Relaxed surfaces of Zr6CN3 (R3)

Miller indices refer to the conventional cell with roughly a = 5.7 Å, c = 15.9 Å. A slab's termination, or an adsorbate's site, needn't be the most stable one. Unless it was free, the lattice is the bulk crystal's, which may come from another functional.

A (01-12) slab (3 C, 9 N and 18 Zr atoms), relaxed in r2SCAN with the first 16 atoms held:
30
Lattice="5.6752 0 0 0 6.2078 0 0 0 26.0716" pbc="T T F"
Zr 4.63 0.862 6.393
Zr 3.903 3.97 6.43
N 2.829 1.893 6.823
N 0.017 4.991 6.819
Zr 1.008 3.087 7.511
Zr 1.845 6.193 7.525
C 0.02 1.186 8.318
N 2.827 4.279 8.314
Zr 3.77 2.278 9.007
Zr 4.735 5.379 9.017
Zr 0.935 1.333 10.44
Zr 1.911 4.459 10.424
N 2.838 2.418 11.042
N 0 5.516 11.039
Zr 3.842 0.511 11.762
Zr 4.688 3.614 11.784
N 0.022 1.695 12.518
C 2.818 4.811 12.522
Zr 1.928 2.769 13.157
Zr 0.896 5.871 13.15
Zr 4.751 1.853 14.556
Zr 3.792 4.931 14.569
N 2.844 2.936 15.246
N 0.019 6.051 15.246
Zr 1.871 1.031 16.013
Zr 1.009 4.131 16.011
N 2.811 5.333 16.734
C 0.066 2.226 16.818
Zr 4.636 0.148 17.145
Zr 3.865 3.238 17.175

A (01-12) slab with H added as an adsorbate (6 C, 1 H, 18 N and 36 Zr atoms), relaxed in r2SCAN with the first 32 atoms held:
61
Lattice="5.6752 6.2078 0 -5.6752 6.2078 0 0 0 26.0716" pbc="T T F"
Zr -1.815 3.231 6.396
Zr -1.044 6.349 6.426
Zr 4.632 6.349 6.426
Zr -1.815 9.439 6.396
C 0.061 2.22 6.757
N -2.869 5.328 6.838
N 2.806 5.328 6.838
C 0.061 8.428 6.757
Zr 1.005 4.126 7.563
Zr -3.809 7.233 7.562
Zr 1.866 7.233 7.562
Zr 1.005 10.334 7.563
N 0.02 6.045 8.33
N -2.839 9.139 8.328
N 2.836 9.139 8.328
N 0.02 12.253 8.33
Zr -0.933 1.845 9.014
Zr -1.882 4.924 8.999
Zr 3.793 4.924 8.999
Zr -0.933 8.053 9.014
Zr 1.913 2.767 10.424
Zr -4.777 5.865 10.435
Zr 0.898 5.865 10.435
Zr 1.913 8.975 10.424
C -2.838 4.814 11.04
C 2.838 4.814 11.04
N 0 1.691 11.052
N 0 7.899 11.052
Zr -0.987 3.614 11.787
Zr -1.833 6.719 11.81
Zr 3.842 6.719 11.81
Zr -0.987 9.822 11.787
N 0.018 5.52 12.525
N -2.858 8.627 12.523
N 2.817 8.629 12.523
N 0.017 11.729 12.53
Zr 0.923 1.336 13.144
Zr 0.925 7.544 13.139
Zr 1.916 4.447 13.157
Zr -3.758 4.451 13.162
Zr -1.902 2.27 14.565
Zr -0.933 5.376 14.553
Zr 4.734 5.363 14.556
Zr -1.916 8.469 14.565
C 0.022 1.178 15.263
N -2.843 4.279 15.259
N 2.826 4.261 15.259
C 0.026 7.396 15.251
Zr 1.865 6.194 16.047
Zr 1.017 3.096 16.087
Zr -3.823 6.194 16.051
Zr 1.009 9.285 16.064
N 0.02 5.003 16.723
N -2.854 8.085 16.762
N 2.841 8.099 16.756
N -0.008 11.189 16.764
Zr -1.77 3.938 17.115
Zr -1.037 7.044 17.173
Zr 4.659 7.024 17.174
Zr -1.782 10.147 17.153
H -0.246 2.598 17.833

A (01-12) slab with H added as an adsorbate (6 C, 1 H, 18 N and 36 Zr atoms), relaxed in r2SCAN with the first 32 atoms held:
61
Lattice="5.6752 6.2078 0 -5.6752 6.2078 0 0 0 26.0716" pbc="T T F"
Zr -1.772 3.97 6.43
Zr -1.045 7.07 6.393
Zr 4.63 7.07 6.393
Zr -1.772 10.178 6.43
N 0.017 4.991 6.819
N -2.846 8.1 6.823
N 2.829 8.1 6.823
N 0.017 11.199 6.819
Zr 1.008 3.087 7.511
Zr -3.83 6.193 7.525
Zr 1.845 6.193 7.525
Zr 1.008 9.294 7.511
C 0.02 1.186 8.318
N -2.848 4.279 8.314
N 2.827 4.279 8.314
C 0.02 7.394 8.318
Zr -1.905 2.278 9.007
Zr -0.94 5.379 9.017
Zr 4.735 5.379 9.017
Zr -1.905 8.486 9.007
Zr 0.935 1.333 10.44
Zr -3.764 4.459 10.424
Zr 1.911 4.459 10.424
Zr 0.935 7.54 10.44
N 0 5.516 11.039
N -2.838 8.626 11.042
N 2.838 8.626 11.042
N 0 11.724 11.039
Zr -0.987 3.614 11.784
Zr -1.833 6.719 11.762
Zr 3.842 6.719 11.762
Zr -0.987 9.822 11.784
N 0.023 1.694 12.517
C -2.859 4.809 12.518
C 2.817 4.809 12.522
N 0.022 7.901 12.517
Zr -4.78 5.871 13.145
Zr 1.931 2.766 13.161
Zr 0.895 5.868 13.154
Zr 1.927 8.974 13.156
Zr -0.919 1.855 14.557
Zr -1.886 4.927 14.566
Zr 3.795 4.943 14.571
Zr -0.934 8.062 14.555
N 2.836 9.135 15.237
N 0.023 12.269 15.243
N 0.014 6.046 15.25
N -2.839 9.147 15.254
Zr 1.007 4.121 16.018
Zr -3.824 7.232 16.041
Zr 1.864 7.243 16.015
Zr 0.991 10.342 16.003
N -2.877 5.308 16.703
N 2.84 5.336 16.748
C 0.063 2.232 16.813
C 0.055 8.436 16.816
Zr -1.052 6.372 17.119
Zr -1.82 3.253 17.166
Zr 4.637 6.376 17.165
Zr -1.829 9.477 17.167
H -2.594 7.698 17.777

A (01-12) slab with N added as an adsorbate (6 C, 19 N and 36 Zr atoms), relaxed in r2SCAN with the first 32 atoms held:
61
Lattice="5.6752 6.2078 0 -5.6752 6.2078 0 0 0 26.0716" pbc="T T F"
Zr -1.815 3.231 6.396
Zr -1.044 6.349 6.426
Zr 4.632 6.349 6.426
Zr -1.815 9.439 6.396
C 0.061 2.22 6.757
N -2.869 5.328 6.838
N 2.806 5.328 6.838
C 0.061 8.428 6.757
Zr 1.005 4.126 7.563
Zr -3.809 7.233 7.562
Zr 1.866 7.233 7.562
Zr 1.005 10.334 7.563
N 0.02 6.045 8.33
N -2.839 9.139 8.328
N 2.836 9.139 8.328
N 0.02 12.253 8.33
Zr -0.933 1.845 9.014
Zr -1.882 4.924 8.999
Zr 3.793 4.924 8.999
Zr -0.933 8.053 9.014
Zr 1.913 2.767 10.424
Zr -4.777 5.865 10.435
Zr 0.898 5.865 10.435
Zr 1.913 8.975 10.424
C -2.838 4.814 11.04
C 2.838 4.814 11.04
N 0 1.691 11.052
N 0 7.899 11.052
Zr -0.987 3.614 11.787
Zr -1.833 6.719 11.81
Zr 3.842 6.719 11.81
Zr -0.987 9.822 11.787
N 0.014 5.519 12.52
N -2.864 8.629 12.533
N 2.819 8.632 12.526
N 0.014 11.731 12.537
Zr 0.925 1.333 13.149
Zr 0.922 7.539 13.133
Zr -3.756 4.447 13.153
Zr 1.923 4.449 13.152
Zr -1.907 2.29 14.559
Zr -0.944 5.365 14.554
Zr 4.758 5.361 14.552
Zr -1.927 8.479 14.571
C 0.016 7.423 15.225
C 0.019 1.171 15.269
N -2.836 4.296 15.28
N 2.825 4.266 15.271
Zr -3.813 6.166 16.047
Zr 1.846 6.181 15.988
Zr 1.035 9.277 16.047
Zr 1.001 3.033 16.211
N 0.004 5.067 16.614
N 2.834 8.076 16.702
N -2.817 8.068 16.752
N 0.017 11.165 16.766
Zr -1.673 3.892 17.232
Zr -1.024 7.055 17.174
Zr 4.658 7.065 17.235
Zr -1.744 10.139 17.156
N -0.224 2.559 17.902

A (01-12) slab with N added as an adsorbate (6 C, 19 N and 36 Zr atoms), relaxed in r2SCAN with the first 32 atoms held:
61
Lattice="5.6752 6.2078 0 -5.6752 6.2078 0 0 0 26.0716" pbc="T T F"
Zr -1.772 3.97 6.43
Zr -1.045 7.07 6.393
Zr 4.63 7.07 6.393
Zr -1.772 10.178 6.43
N 0.017 4.991 6.819
N -2.846 8.1 6.823
N 2.829 8.1 6.823
N 0.017 11.199 6.819
Zr 1.008 3.087 7.511
Zr -3.83 6.193 7.525
Zr 1.845 6.193 7.525
Zr 1.008 9.294 7.511
C 0.02 1.186 8.318
N -2.848 4.279 8.314
N 2.827 4.279 8.314
C 0.02 7.394 8.318
Zr -1.905 2.278 9.007
Zr -0.94 5.379 9.017
Zr 4.735 5.379 9.017
Zr -1.905 8.486 9.007
Zr 0.935 1.333 10.44
Zr -3.764 4.459 10.424
Zr 1.911 4.459 10.424
Zr 0.935 7.54 10.44
N 0 5.516 11.039
N -2.838 8.626 11.042
N 2.838 8.626 11.042
N 0 11.724 11.039
Zr -0.987 3.614 11.784
Zr -1.833 6.719 11.762
Zr 3.842 6.719 11.762
Zr -0.987 9.822 11.784
N 0.03 1.692 12.521
C -2.856 4.811 12.516
C 2.821 4.804 12.531
N 0.019 7.899 12.518
Zr -4.786 5.871 13.141
Zr 0.9 5.873 13.141
Zr 1.933 8.976 13.145
Zr 1.921 2.771 13.171
Zr -0.915 1.844 14.558
Zr -1.864 4.944 14.566
Zr 3.769 4.943 14.566
Zr -0.932 8.04 14.552
N 2.84 9.108 15.205
N 0.02 6.017 15.257
N -2.824 9.153 15.28
N 0.015 12.263 15.254
Zr 1.013 10.364 15.929
Zr 0.997 4.15 16.016
Zr 1.848 7.249 15.992
Zr -3.806 7.282 16.176
N -2.853 5.249 16.573
C 0.052 8.459 16.72
C -0.007 2.261 16.782
N 2.815 5.353 16.752
Zr -1.859 3.244 17.166
Zr -1.125 6.438 17.245
Zr 4.6 6.403 17.162
Zr -1.84 9.463 17.232
N -2.59 7.738 17.875

A (01-12) slab with OH added as an adsorbate (6 C, 1 H, 18 N, 1 O and 36 Zr atoms), relaxed in r2SCAN with the first 32 atoms held:
62
Lattice="5.6752 6.2078 0 -5.6752 6.2078 0 0 0 26.0716" pbc="T T F"
Zr -1.815 3.231 6.396
Zr -1.044 6.349 6.426
Zr 4.632 6.349 6.426
Zr -1.815 9.439 6.396
C 0.061 2.22 6.757
N -2.869 5.328 6.838
N 2.806 5.328 6.838
C 0.061 8.428 6.757
Zr 1.005 4.126 7.563
Zr -3.809 7.233 7.562
Zr 1.866 7.233 7.562
Zr 1.005 10.334 7.563
N 0.02 6.045 8.33
N -2.839 9.139 8.328
N 2.836 9.139 8.328
N 0.02 12.253 8.33
Zr -0.933 1.845 9.014
Zr -1.882 4.924 8.999
Zr 3.793 4.924 8.999
Zr -0.933 8.053 9.014
Zr 1.913 2.767 10.424
Zr -4.777 5.865 10.435
Zr 0.898 5.865 10.435
Zr 1.913 8.975 10.424
C -2.838 4.814 11.04
C 2.838 4.814 11.04
N 0 1.691 11.052
N 0 7.899 11.052
Zr -0.987 3.614 11.787
Zr -1.833 6.719 11.81
Zr 3.842 6.719 11.81
Zr -0.987 9.822 11.787
N 0.019 5.521 12.523
N -2.859 8.627 12.524
N 2.821 8.63 12.525
N 0.018 11.729 12.529
Zr 0.925 1.334 13.146
Zr 0.926 7.548 13.136
Zr -3.754 4.449 13.163
Zr 1.915 4.445 13.155
Zr -0.926 5.386 14.549
Zr -1.891 2.273 14.569
Zr 4.74 5.353 14.55
Zr -1.916 8.469 14.566
C 0.029 1.179 15.27
N -2.821 4.284 15.26
N 2.819 4.252 15.26
C 0.031 7.407 15.25
Zr -3.813 6.182 16.038
Zr 1.033 3.097 16.093
Zr 1.864 6.191 16.052
Zr 1.022 9.286 16.065
N 0.021 5.03 16.707
N 2.858 8.088 16.744
N -2.858 8.084 16.778
N 0.003 11.193 16.758
Zr -1.746 3.933 17.126
Zr -1.035 7.042 17.177
Zr 4.684 7.017 17.182
Zr -1.768 10.151 17.152
O -0.214 2.591 18.179
H 0.331 2.833 18.934

A (01-12) slab with OH added as an adsorbate (6 C, 1 H, 18 N, 1 O and 36 Zr atoms), relaxed in r2SCAN with the first 32 atoms held:
62
Lattice="5.6752 6.2078 0 -5.6752 6.2078 0 0 0 26.0716" pbc="T T F"
Zr -1.772 3.97 6.43
Zr -1.045 7.07 6.393
Zr 4.63 7.07 6.393
Zr -1.772 10.178 6.43
N 0.017 4.991 6.819
N -2.846 8.1 6.823
N 2.829 8.1 6.823
N 0.017 11.199 6.819
Zr 1.008 3.087 7.511
Zr -3.83 6.193 7.525
Zr 1.845 6.193 7.525
Zr 1.008 9.294 7.511
C 0.02 1.186 8.318
N -2.848 4.279 8.314
N 2.827 4.279 8.314
C 0.02 7.394 8.318
Zr -1.905 2.278 9.007
Zr -0.94 5.379 9.017
Zr 4.735 5.379 9.017
Zr -1.905 8.486 9.007
Zr 0.935 1.333 10.44
Zr -3.764 4.459 10.424
Zr 1.911 4.459 10.424
Zr 0.935 7.54 10.44
N 0 5.516 11.039
N -2.838 8.626 11.042
N 2.838 8.626 11.042
N 0 11.724 11.039
Zr -0.987 3.614 11.784
Zr -1.833 6.719 11.762
Zr 3.842 6.719 11.762
Zr -0.987 9.822 11.784
N 0.023 1.694 12.518
C -2.856 4.808 12.517
C 2.816 4.808 12.523
N 0.018 7.899 12.518
Zr -4.777 5.873 13.144
Zr 1.926 2.769 13.164
Zr 0.892 5.868 13.155
Zr 1.926 8.971 13.152
Zr -0.922 1.85 14.561
Zr -1.891 4.919 14.567
Zr 3.788 4.958 14.563
Zr -0.948 8.053 14.558
N 2.829 9.124 15.235
N 0.031 12.275 15.248
N -0.005 6.035 15.252
N -2.84 9.149 15.261
Zr 0.999 4.131 16.012
Zr -3.843 7.225 16.043
Zr 1.85 7.242 16.011
Zr 0.989 10.348 16.003
N -2.879 5.282 16.692
N 2.829 5.326 16.745
C 0.062 2.232 16.827
C 0.029 8.447 16.78
Zr -1.076 6.38 17.141
Zr -1.827 3.255 17.17
Zr 4.615 6.372 17.166
Zr -1.859 9.475 17.179
O -2.609 7.702 18.172
H -3.317 7.494 18.79

A (11-23) slab (5 C, 15 N and 30 Zr atoms), relaxed in r2SCAN with the first 14 atoms held:
50
Lattice="6.2078 0 0 2.5942 9.4812 0 0 0 27.4031" pbc="T T F"
Zr 1.333 3.011 11.458
N 5.516 3.586 12.407
C 4.814 0.381 12.497
Zr 2.767 0.94 13.457
Zr 3.614 4.144 13.511
Zr 4.459 7.236 13.513
N 1.691 2.934 13.737
N 2.418 6.132 13.659
Zr 5.865 1.856 13.895
Zr 6.719 4.914 13.863
Zr 7.54 8.106 13.957
N 5.516 8.682 14.906
C 4.814 5.477 14.996
Zr 2.767 6.036 15.956
C 3.691 9.302 8.007
N 5.044 5.409 8.536
Zr 5.353 0.234 8.581
N 4.32 2.271 8.606
Zr 6.088 3.501 8.576
Zr 7.034 6.455 8.649
Zr 2.411 1.19 8.938
Zr 3.154 4.254 8.961
Zr 3.958 7.346 8.952
N 8.073 7.931 9.855
C 7.388 4.78 9.99
Zr 4.48 2.138 11.044
Zr 5.328 5.307 11.004
Zr 6.197 8.519 11.006
N 2.414 1.034 11.128
N 4.259 7.354 11.219
Zr 3.1 9.326 11.334
Zr 2.262 6.247 11.424
Zr 1.86 2.843 15.984
Zr 3.621 9.22 15.996
N 6.055 1.705 16.165
N 7.913 8.043 16.285
Zr 4.128 0.538 16.376
Zr 4.993 3.732 16.405
Zr 5.838 6.941 16.37
N 2.942 4.269 17.421
C 2.226 1.113 17.538
Zr 6.339 1.669 18.442
Zr 7.192 4.799 18.438
Zr 7.908 7.904 18.477
Zr 3.285 2.587 18.749
N 5.307 3.663 18.838
Zr 4.244 5.527 18.791
N 5.997 6.774 18.781
Zr 4.895 8.798 18.835
N 2.995 9.237 19.344

A (01-12) slab (3 C, 9 N and 18 Zr atoms), relaxed in r2SCAN with the first 10 atoms held:
30
Lattice="5.6752 0 0 0 6.2078 0 0 0 26.0716" pbc="T T F"
Zr 0.935 1.333 11.69
Zr 1.911 4.459 11.674
N 2.838 2.418 12.292
N 0 5.516 12.289
Zr 3.842 0.511 13.012
Zr 4.688 3.614 13.034
N 0 1.691 13.77
C 2.838 4.814 13.781
Zr 1.913 2.767 14.397
Zr 0.898 5.865 14.387
Zr 4.63 0.862 7.644
Zr 3.903 3.97 7.681
N 2.829 1.894 8.074
N 0.018 4.992 8.07
Zr 1.008 3.087 8.762
Zr 1.845 6.194 8.776
C 0.019 1.187 9.569
N 2.827 4.28 9.565
Zr 3.77 2.278 10.257
Zr 4.735 5.379 10.267
Zr 4.742 1.845 15.807
Zr 3.793 4.924 15.822
N 2.836 2.931 16.493
N 0.02 6.044 16.491
Zr 1.866 1.025 17.259
Zr 1.005 4.126 17.258
N 2.805 5.328 17.982
C 0.06 2.219 18.065
Zr 4.632 0.141 18.393
Zr 3.861 3.231 18.425

A (10-14) slab (4 C, 12 N and 24 Zr atoms), relaxed in r2SCAN with the first 14 atoms held:
40
Lattice="5.6752 0 0 0 8.411 0 0 0 26.3181" pbc="T T F"
N 2.838 1.248 11.573
C 2.838 5.467 11.556
Zr 1.911 3.333 11.653
Zr 3.772 7.552 11.677
Zr 1.005 0.353 12.652
Zr 4.688 4.581 12.656
Zr 3.736 1.614 13.667
Zr 1.913 5.831 13.662
N 2.838 3.699 13.754
N 2.838 7.901 13.759
C 0 0.886 14.637
N 0 5.078 14.654
Zr 4.749 7.163 14.734
Zr 0.935 2.97 14.758
N 2.989 0.12 7.707
Zr 3.611 2.244 7.658
N 2.694 4.397 7.719
Zr 2.008 6.524 7.682
C 5.595 1.664 8.373
N 0.1 5.856 8.435
Zr 0.888 3.748 8.625
Zr 4.803 7.907 8.625
Zr 3.874 4.95 9.536
Zr 1.806 0.743 9.552
Zr 4.718 2.017 10.593
Zr 0.922 6.22 10.614
N 0.014 4.094 10.672
N 5.652 8.324 10.677
Zr 3.852 4.188 15.687
Zr 1.837 8.387 15.68
Zr 4.761 1.255 16.769
Zr 0.898 5.463 16.766
N 0.003 3.326 16.88
N 0.004 7.543 16.87
Zr 1.914 2.582 17.649
Zr 3.755 6.79 17.664
N 2.835 0.44 17.816
C 2.808 4.652 17.886
Zr 1.082 8.135 18.601
Zr 4.649 3.976 18.651

A (01-18) slab (6 C, 18 N and 36 Zr atoms), relaxed in r2SCAN with the first 24 atoms held:
60
Lattice="5.6752 0 0 0 14.1271 0 0 0 26.0054" pbc="T T F"
N 2.838 3.023 11.223
Zr 4.749 6.494 11.169
C 2.838 10.095 11.243
Zr 0.935 13.53 11.168
Zr 3.842 12.086 11.749
Zr 1.851 5.009 11.766
N 2.838 6.984 12.289
N 2.838 14.05 12.295
Zr 4.751 3.52 12.365
Zr 0.898 10.585 12.353
Zr 1.911 1.934 13.003
Zr 3.772 8.97 13.002
C 0 5.535 13.078
N 0 12.591 13.058
Zr 4.688 0.449 13.601
Zr 1.005 7.527 13.583
N 0 2.424 14.123
N 0 9.49 14.129
Zr 3.736 6.025 14.187
Zr 1.913 13.087 14.199
Zr 0.935 4.411 14.837
Zr 4.749 11.502 14.837
C 2.838 0.975 14.912
N 2.838 8.031 14.892
Zr 4.644 1.642 7.702
N 2.8 12.313 7.965
Zr 2.013 0.054 8.165
Zr 3.872 7.2 8.216
N 2.842 2.069 8.587
N 3.045 8.989 8.719
Zr 0.863 5.59 8.798
Zr 4.699 12.635 8.781
C 0.043 0.496 9.195
Zr 2.029 10.878 9.197
N 5.674 7.522 9.294
Zr 3.777 3.971 9.435
C 2.814 5.992 9.679
Zr 1.032 2.511 9.894
Zr 4.739 9.546 10
N 0.002 4.478 10.443
N 0.078 11.536 10.384
Zr 1.949 8.016 10.494
Zr 3.762 0.984 10.568
Zr 1.834 9.989 15.442
Zr 3.868 2.973 15.46
Zr 0.91 1.475 16.017
Zr 4.711 8.519 15.956
N 2.829 11.989 16.004
N 2.876 4.907 16.136
Zr 1.904 6.902 16.544
Zr 3.89 13.968 16.68
N 5.661 3.481 16.751
C 5.636 10.457 16.827
Zr 4.824 5.558 17.233
Zr 0.966 12.473 17.297
N 0.085 0.183 17.442
N 0.05 7.441 17.626
Zr 1.748 3.94 17.671
Zr 3.72 11.039 17.694
Zr 0.867 9.205 18.309

A (2-1-13) slab (5 C, 15 N and 30 Zr atoms), relaxed in r2SCAN with the first 20 atoms held:
50
Lattice="6.2078 0 0 2.5942 9.4812 0 0 0 26.5443" pbc="T T F"
Zr 7.053 4.863 11.039
Zr 6.208 1.662 11.094
Zr 7.955 8.052 11.092
C 3.794 9.153 11.238
N 1.903 2.876 11.328
Zr 3.105 0.913 11.486
Zr 3.927 3.979 11.454
Zr 4.845 7.145 11.548
N 6.88 6.61 12.497
N 5.012 0.327 12.575
Zr 3.44 9.249 13.537
Zr 1.748 2.956 13.59
Zr 2.595 6.048 13.592
C 3.794 4.057 13.737
N 4.497 7.262 13.827
Zr 4.845 2.05 14.047
Zr 5.7 5.298 13.985
Zr 6.521 8.365 13.953
N 0.672 1.515 14.996
N 1.398 4.713 15.073
N 4.46 7.318 8
N 2.544 0.977 8.078
C 7.367 4.744 8.523
Zr 6.303 6.682 8.6
Zr 4.415 0.491 8.685
Zr 5.415 3.668 8.738
N 7.96 8.028 8.762
Zr 3.815 9.067 8.831
Zr 3.143 5.973 8.918
Zr 2.222 2.801 9.036
N 4.278 2.243 9.988
N 5.015 5.41 10.049
Zr 2.589 0.973 16.141
Zr 3.422 4.166 16.059
Zr 4.336 7.352 16.069
C 6.351 8.471 16.236
N 4.495 2.198 16.343
Zr 6.551 3.272 16.431
Zr 5.703 0.217 16.503
Zr 7.431 6.441 16.489
N 3.254 5.927 17.516
N 3.98 9.102 17.626
Zr 4.462 2.248 18.507
Zr 5.216 5.396 18.522
Zr 6.064 8.453 18.481
C 6.379 3.426 18.839
Zr 2.928 7.654 18.801
Zr 1.248 1.434 18.899
N 7.105 6.563 18.919
Zr 1.958 4.68 18.954

A (2-1-19) slab (7 C, 21 N and 42 Zr atoms), relaxed in r2SCAN with the first 28 atoms held:
70
Lattice="9.8297 0 0 -1.6383 10.0134 0 0 0 25.2967" pbc="T T F"
Zr 1.673 6.815 11.041
Zr 4.879 6.813 11.039
Zr 8.193 6.762 11.008
N 1.638 4.533 11.091
N 8.191 4.447 11.23
Zr 4.955 2.146 11.263
Zr 1.659 2.236 11.319
Zr 8.13 2.177 11.282
C 0 0.744 11.82
N 6.553 0.643 11.982
Zr -0.036 9.226 12.534
Zr 3.278 9.174 12.502
Zr 6.588 9.228 12.535
N 6.553 6.946 12.585
N 3.277 6.86 12.724
Zr 0.041 4.558 12.757
Zr 3.215 4.589 12.776
Zr 6.574 4.649 12.813
C 4.915 3.156 13.314
N 1.638 3.056 13.477
Zr 0.001 1.573 13.996
Zr 3.311 1.627 14.029
Zr 6.517 1.625 14.028
N 1.638 9.358 14.08
N 8.191 9.272 14.218
Zr 4.955 6.971 14.251
Zr 8.13 7.001 14.27
Zr 1.659 7.061 14.307
N 0.01 2.963 7.84
Zr 8.215 1.735 8.133
Zr 1.663 1.797 8.09
N 0.04 9.71 8.184
Zr 4.944 2.037 8.28
Zr 6.533 7.423 8.437
Zr -0.073 7.612 8.383
N 6.494 9.592 8.385
Zr 3.284 7.2 8.463
C 8.177 5.938 8.734
N 4.924 5.892 8.903
Zr -0.093 4.369 9.411
Zr 6.577 4.488 9.498
N 3.283 2.08 9.602
N 6.567 2.138 9.577
Zr 3.344 4.387 9.652
Zr 1.6 9.768 9.803
Zr 4.891 9.825 9.846
Zr 8.217 9.772 9.795
C 3.282 8.339 10.293
N 0.005 8.227 10.49
C 0.003 5.563 14.789
N 6.553 5.476 14.983
Zr 1.609 3.983 15.479
Zr 4.976 4.01 15.455
Zr 8.209 4.048 15.507
N 4.897 1.662 15.748
N 8.205 1.736 15.683
Zr 0.076 9.353 15.683
Zr 6.49 9.412 15.714
C 1.666 1.601 15.892
Zr 3.207 9.324 15.861
C 4.881 7.908 16.472
N 1.628 7.869 16.559
Zr 6.551 6.563 16.841
N 3.326 4.183 16.926
Zr 0.095 6.213 16.889
Zr 3.243 6.389 16.889
Zr 6.534 1.767 17.05
N -0.034 4.045 17.08
Zr -0.066 1.988 17.158
Zr 3.358 2.147 17.199

A (10-11) slab (6 C, 18 N and 36 Zr atoms), relaxed in r2SCAN with the first 26 atoms held:
60
Lattice="5.6752 0 0 0 11.0426 0 0 0 29.0806" pbc="T T F"
Zr 4.751 0.476 11.791
Zr 1.913 5.997 11.791
N 0 4.819 12.194
N 2.838 10.34 12.194
Zr 3.842 3.473 12.59
Zr 1.005 8.994 12.59
N 0 2.139 13.026
N 2.838 7.66 13.026
Zr 1.911 0.983 13.423
Zr 4.749 6.504 13.423
Zr 0.898 3.953 14.135
Zr 3.736 9.475 14.135
C 2.838 2.808 14.534
C 0 8.329 14.534
Zr 4.688 1.458 14.952
Zr 1.851 6.979 14.952
N 2.838 0.114 15.371
N 0 5.635 15.371
Zr 3.772 4.47 15.797
Zr 0.935 9.991 15.797
Zr 1.913 1.934 16.484
Zr 4.751 7.455 16.484
N 0 0.756 16.887
N 2.838 6.277 16.887
Zr 1.005 4.931 17.283
Zr 3.842 10.453 17.283
Zr 4.16 7.162 7.804
N 5.221 8.845 7.845
Zr 1.138 1.818 7.98
N 2.8 0.824 8.47
N 0.071 6.205 8.562
Zr 1.795 5.052 8.831
Zr 4.587 10.575 8.76
Zr 0.958 8.082 9.345
Zr 3.766 2.474 9.541
C 2.914 6.867 9.636
C 0.038 1.333 9.738
Zr 4.687 5.452 10.325
Zr 1.837 11.001 10.33
N 5.665 9.695 10.62
N 2.837 4.183 10.658
Zr 0.928 3.014 11.1
Zr 3.765 8.525 11.093
N 2.851 3.602 17.704
N 0.013 9.105 17.717
Zr 4.74 2.406 18.078
Zr 1.92 7.946 18.052
Zr 3.745 5.419 18.801
Zr 0.883 10.938 18.832
C 5.652 4.261 19.318
C 2.814 9.807 19.314
Zr 1.881 2.91 19.563
Zr 4.701 8.415 19.63
N 0.082 1.57 20.114
N 2.88 7.093 20.1
Zr 3.947 0.343 20.31
Zr 1.157 5.828 20.447
Zr 4.828 3.23 21.013
N 0.273 7.549 21.105
Zr 1.922 8.723 21.063

A (01-15) slab (4 C, 12 N and 24 Zr atoms), relaxed in r2SCAN with the first 16 atoms held:
40
Lattice="5.6752 0 0 2.8376 9.7417 0 0 0 25.2401" pbc="T T F"
Zr 1.005 2.816 10.602
N 5.675 4.847 10.769
Zr 4.749 6.956 11.085
Zr 3.736 1.455 11.478
N 2.838 3.558 11.792
Zr 1.851 5.61 11.952
N 2.838 7.648 12.093
Zr 3.772 9.733 12.42
Zr 4.751 4.261 12.82
C 5.675 6.374 13.141
Zr 6.68 8.425 13.262
N 2.838 0.714 13.429
Zr 1.911 2.823 13.745
Zr 3.736 7.064 14.138
N 2.838 9.166 14.453
Zr 4.688 1.477 14.612
Zr 1.955 3.026 7.69
C 2.838 4.963 7.925
Zr 3.783 7.072 8.037
N 3.002 8.99 8.164
Zr 4.854 1.129 8.473
Zr 6.664 5.669 8.985
N 5.603 7.648 9.023
N 2.918 2.094 9.297
Zr 4.751 9.737 9.302
Zr 3.802 4.148 9.798
Zr 7.573 8.364 10.144
C 5.69 0.752 10.471
N 5.662 3.521 14.77
Zr 6.625 5.634 15.09
Zr 1.887 0.09 15.447
Zr 3.778 4.3 15.906
C 2.754 2.19 15.968
N 2.921 6.342 16.182
Zr 7.555 8.326 16.214
Zr 6.483 3.132 16.737
N 5.495 5.043 17.047
Zr 4.745 7.001 17.16
N 5.795 8.988 17.268
Zr 3.773 1.161 17.535
